Relaxed crystal structures

LuMnF6 (I4/mmm), relaxed in r2SCAN+U:
{"group": "I4/mmm", "cell": {"a": 5.676, "c": 8.312}, "sites": [["Lu", "2a", 0, 0, 0], ["Mn", "2b", 0, 0, 0.5], ["F", "4e", 0, 0, 0.2517], ["F", "8h", 0.2673, 0.2673, 0]]}

BeMn2TeF4 (P-4), relaxed in r2SCAN+U:
{"group": "P-4", "cell": {"a": 4.686, "c": 7.662}, "sites": [["Te", "1a", 0, 0, 0], ["Be", "1d", 0.5, 0.5, 0.5], ["Mn", "2g", 0, 0.5, 0.2001], ["F", "4h", 0.276, 0.6376, 0.3791]]}

Mn2SiTeF6 (Fdd2), relaxed in r2SCAN+U:
{"group": "Fdd2", "cell": {"a": 12.79, "b": 10.162, "c": 10.552}, "sites": [["Te", "8a", 0, 0, 0], ["Si", "8a", 0, 0, 0.527], ["Mn", "16b", 0.2137, 0.0501, 0.0738], ["F", "16b", 0.1309, 0.0014, 0.5261], ["F", "16b", -0.0046, 0.1176, 0.6407], ["F", "16b", 0.0039, 0.1179, 0.414]]}

Mn2SiTeF6 (C2), relaxed in r2SCAN+U:
{"group": "C2", "cell": {"a": 7.461, "b": 6.044, "c": 7.571, "beta": 84.43}, "sites": [["Te", "2a", 0, 0, 0], ["Si", "2b", 0, 0.5829, 0.5], ["Mn", "4c", 0.2043, 0.2709, 0.1981], ["F", "2b", 0, 0.3044, 0.5], ["F", "2b", 0, 0.8507, 0.5], ["F", "4c", 0.1552, 0.5735, 0.3189], ["F", "4c", 0.8322, 0.5717, 0.3604]]}

HgMnF4 (I41md), relaxed in r2SCAN+U:
{"group": "I4_1md", "cell": {"a": 7.046, "c": 7.138}, "sites": [["Mn", "4a", 0, 0, 0], ["Hg", "4a", 0, 0, 0.5062], ["F", "8b", 0, 0.3016, 0.0242], ["F", "8b", 0, 0.308, 0.4794]]}

MnScF6 (C2/c), relaxed in r2SCAN+U:
{"group": "C2/c", "cell": {"a": 10.942, "b": 10.598, "c": 7.582, "beta": 85.81}, "sites": [["Mn", "4a", 0, 0, 0], ["Mn", "4d", 0.25, 0.25, 0.5], ["Sc", "4b", 0, 0.5, 0], ["Sc", "4c", 0.25, 0.25, 0], ["F", "8f", 0.143, 0.9098, 0.9557], ["F", "8f", 0.095, 0.159, 0.0465], ["F", "8f", 0.3463, 0.0958, 0.0583], ["F", "8f", 0.3919, 0.8477, 0.9446], ["F", "8f", 0.2541, 0.797, 0.2343], ["F", "4e", 0, 0.955, 0.25], ["F", "4e", 0, 0.4417, 0.25]]}

KMgMnF6 (Cccm), relaxed in r2SCAN+U:
{"group": "Cccm", "cell": {"a": 11.079, "b": 11.186, "c": 7.978}, "sites": [["K", "8g", 0.2435, 0, 0.25], ["Mg", "4c", 0, 0, 0], ["Mg", "4e", 0.25, 0.25, 0], ["Mn", "4d", 0, 0.5, 0], ["Mn", "4f", 0.25, 0.75, 0], ["F", "4a", 0, 0, 0.25], ["F", "4b", 0, 0.5, 0.25], ["F", "8k", 0.25, 0.25, 0.266], ["F", "8l", 0.121, 0.6131, 0], ["F", "8l", 0.1259, 0.3791, 0], ["F", "8l", 0.1339, 0.1179, 0], ["F", "8l", 0.1366, 0.8712, 0]]}

KCuMnF6 (P42/mmc), relaxed in r2SCAN+U:
{"group": "P4_2/mmc", "cell": {"a": 5.514, "c": 8.299}, "sites": [["K", "2e", 0, 0, 0.25], ["Cu", "2c", 0, 0.5, 0], ["Mn", "2d", 0, 0.5, 0.5], ["F", "4i", 0, 0.5, 0.2799], ["F", "8q", 0.2361, 0.2463, 0]]}

CoMnF6 (C2/c), relaxed in r2SCAN+U:
{"group": "C2/c", "cell": {"a": 10.567, "b": 10.235, "c": 7.284, "beta": 84.4}, "sites": [["Mn", "4a", 0, 0, 0], ["Mn", "4d", 0.25, 0.25, 0.5], ["Co", "4b", 0, 0.5, 0], ["Co", "4c", 0.25, 0.25, 0], ["F", "8f", 0.1477, 0.9136, 0.9358], ["F", "8f", 0.1018, 0.1616, 0.0615], ["F", "8f", 0.3503, 0.0938, 0.0535], ["F", "8f", 0.4003, 0.8444, 0.941], ["F", "8f", 0.2474, 0.8072, 0.2423], ["F", "4e", 0, 0.9396, 0.25], ["F", "4e", 0, 0.4423, 0.25]]}

MnFeF6 (C2/c), relaxed in HSE06:
{"group": "C2/c", "cell": {"a": 10.793, "b": 10.765, "c": 7.539, "beta": 88.11}, "sites": [["Mn", "4a", 0, 0, 0], ["Mn", "4d", 0.25, 0.25, 0.5], ["Fe", "4b", 0, 0.5, 0], ["Fe", "4c", 0.25, 0.25, 0], ["F", "8f", 0.1346, 0.9016, 0.9611], ["F", "8f", 0.1121, 0.149, 0.0408], ["F", "8f", 0.3599, 0.1077, 0.0274], ["F", "8f", 0.3875, 0.8572, 0.9737], ["F", "8f", 0.2437, 0.7815, 0.2404], ["F", "4e", 0, 0.9606, 0.25], ["F", "4e", 0, 0.4728, 0.25]]}

MnFeF6 (P21/c), relaxed in r2SCAN+U:
{"group": "P2_1/c", "cell": {"a": 7.365, "b": 5.175, "c": 5.354, "beta": 85.32}, "sites": [["Mn", "2a", 0, 0, 0], ["Fe", "2b", 0.5, 0, 0], ["F", "4e", 0.9406, 0.8234, 0.2907], ["F", "4e", 0.552, 0.7014, 0.1988], ["F", "4e", 0.2475, 0.8917, 0.0087]]}
